Relaxed crystal structures

CsAlSb4 (Pnma), relaxed in r2SCAN+rVV10:
{"group": "Pnma", "cell": {"a": 10.831, "b": 4.249, "c": 18.618}, "sites": [["Cs", "4c", 0.675, 0.75, 0.0674], ["Al", "4c", 0.1723, 0.25, 0.133], ["Sb", "4c", 0.3178, 0.75, 0.1102], ["Sb", "4c", 0.5885, 0.25, 0.2316], ["Sb", "4c", 0.4137, 0.75, 0.2527], ["Sb", "4c", 0.9696, 0.25, 0.0486]]}

NaAlSb4 (Pnma), relaxed in r2SCAN+rVV10:
{"group": "Pnma", "cell": {"a": 10.17, "b": 4.183, "c": 17.162}, "sites": [["Na", "4c", 0.6658, 0.75, 0.0611], ["Al", "4c", 0.1911, 0.25, 0.1301], ["Sb", "4c", 0.3404, 0.75, 0.0901], ["Sb", "4c", 0.6426, 0.25, 0.2157], ["Sb", "4c", 0.4538, 0.75, 0.2419], ["Sb", "4c", 0.9598, 0.25, 0.0522]]}

KNaAl2Sb8 (Pmn21), relaxed in r2SCAN+rVV10:
{"group": "Pmn2_1", "cell": {"a": 4.208, "b": 10.268, "c": 17.592}, "sites": [["Na", "2a", 0, 0.0895, 0.939], ["K", "2a", 0, 0.566, 0.5659], ["Al", "2a", 0, 0.9408, 0.1314], ["Al", "2a", 0, 0.4366, 0.3708], ["Sb", "2a", 0, 0.4115, 0.9029], ["Sb", "2a", 0, 0.9124, 0.5935], ["Sb", "2a", 0, 0.3786, 0.223], ["Sb", "2a", 0, 0.8821, 0.2813], ["Sb", "2a", 0, 0.3035, 0.7541], ["Sb", "2a", 0, 0.8079, 0.7437], ["Sb", "2a", 0, 0.7173, 0.0514], ["Sb", "2a", 0, 0.2088, 0.4491]]}

NaAlBiSb3 (Pnma), relaxed in r2SCAN+rVV10:
{"group": "Pnma", "cell": {"a": 10.288, "b": 4.225, "c": 17.074}, "sites": [["Na", "4c", 0.6599, 0.75, 0.0615], ["Al", "4c", 0.1938, 0.25, 0.1289], ["Sb", "4c", 0.3388, 0.75, 0.0875], ["Sb", "4c", 0.6474, 0.25, 0.2157], ["Bi", "4c", 0.4531, 0.75, 0.245], ["Sb", "4c", 0.9622, 0.25, 0.0525]]}

NaAlAs4 (Pnma), relaxed in r2SCAN+rVV10:
{"group": "Pnma", "cell": {"a": 9.409, "b": 3.729, "c": 15.942}, "sites": [["Na", "4c", 0.6704, 0.75, 0.062], ["Al", "4c", 0.1829, 0.25, 0.1334], ["As", "4c", 0.3374, 0.75, 0.0961], ["As", "4c", 0.621, 0.25, 0.2156], ["As", "4c", 0.4473, 0.75, 0.2361], ["As", "4c", 0.9617, 0.25, 0.0473]]}

NaAlSbAs3 (Pnma), relaxed in r2SCAN+rVV10:
{"group": "Pnma", "cell": {"a": 9.659, "b": 3.839, "c": 15.881}, "sites": [["Na", "4c", 0.669, 0.75, 0.064], ["Al", "4c", 0.187, 0.25, 0.1295], ["As", "4c", 0.3341, 0.75, 0.0918], ["As", "4c", 0.6302, 0.25, 0.2174], ["Sb", "4c", 0.4447, 0.75, 0.244], ["As", "4c", 0.9657, 0.25, 0.0476]]}

BaAl2Sb4 (C2/m), relaxed in r2SCAN+rVV10:
{"group": "C2/m", "cell": {"a": 13.917, "b": 4.185, "c": 8.559, "beta": 108.94}, "sites": [["Ba", "2a", 0, 0, 0], ["Al", "4i", 0.2355, 0, 0.3581], ["Sb", "4i", 0.6117, 0, 0.3546], ["Sb", "4i", 0.3096, 0, 0.0986]]}

KNaAl2Sb8 (P21/m), relaxed in r2SCAN+rVV10:
{"group": "P2_1/m", "cell": {"a": 10.289, "b": 4.208, "c": 17.54, "beta": 89.06}, "sites": [["Na", "2e", 0.6634, 0.75, 0.0621], ["K", "2e", 0.1803, 0.75, 0.4355], ["Al", "2e", 0.1886, 0.25, 0.1247], ["Al", "2e", 0.6875, 0.25, 0.3634], ["Sb", "2e", 0.3382, 0.75, 0.0875], ["Sb", "2e", 0.8353, 0.75, 0.3977], ["Sb", "2e", 0.6282, 0.25, 0.2144], ["Sb", "2e", 0.133, 0.25, 0.2744], ["Sb", "2e", 0.4411, 0.75, 0.2377], ["Sb", "2e", 0.9486, 0.75, 0.2489], ["Sb", "2e", 0.9602, 0.25, 0.0511], ["Sb", "2e", 0.4656, 0.25, 0.4485]]}

KNaAl2Sb8 (Pm), relaxed in r2SCAN+rVV10:
{"group": "Pm", "cell": {"a": 9.847, "b": 4.278, "c": 8.995, "beta": 88.38}, "sites": [["K", "1b", 0.669, 0.5, 0.128], ["Na", "1a", 0.3016, 0, 0.854], ["Al", "1a", 0.1678, 0, 0.2506], ["Al", "1b", 0.803, 0.5, 0.7274], ["Sb", "1b", 0.3228, 0.5, 0.1852], ["Sb", "1a", 0.6404, 0, 0.7838], ["Sb", "1b", 0.3888, 0.5, 0.4911], ["Sb", "1a", 0.5857, 0, 0.4764], ["Sb", "1a", 0.0779, 0, 0.5357], ["Sb", "1b", 0.9016, 0.5, 0.4459], ["Sb", "1a", 0.9482, 0, 0.084], ["Sb", "1b", 0.0306, 0.5, 0.888]]}
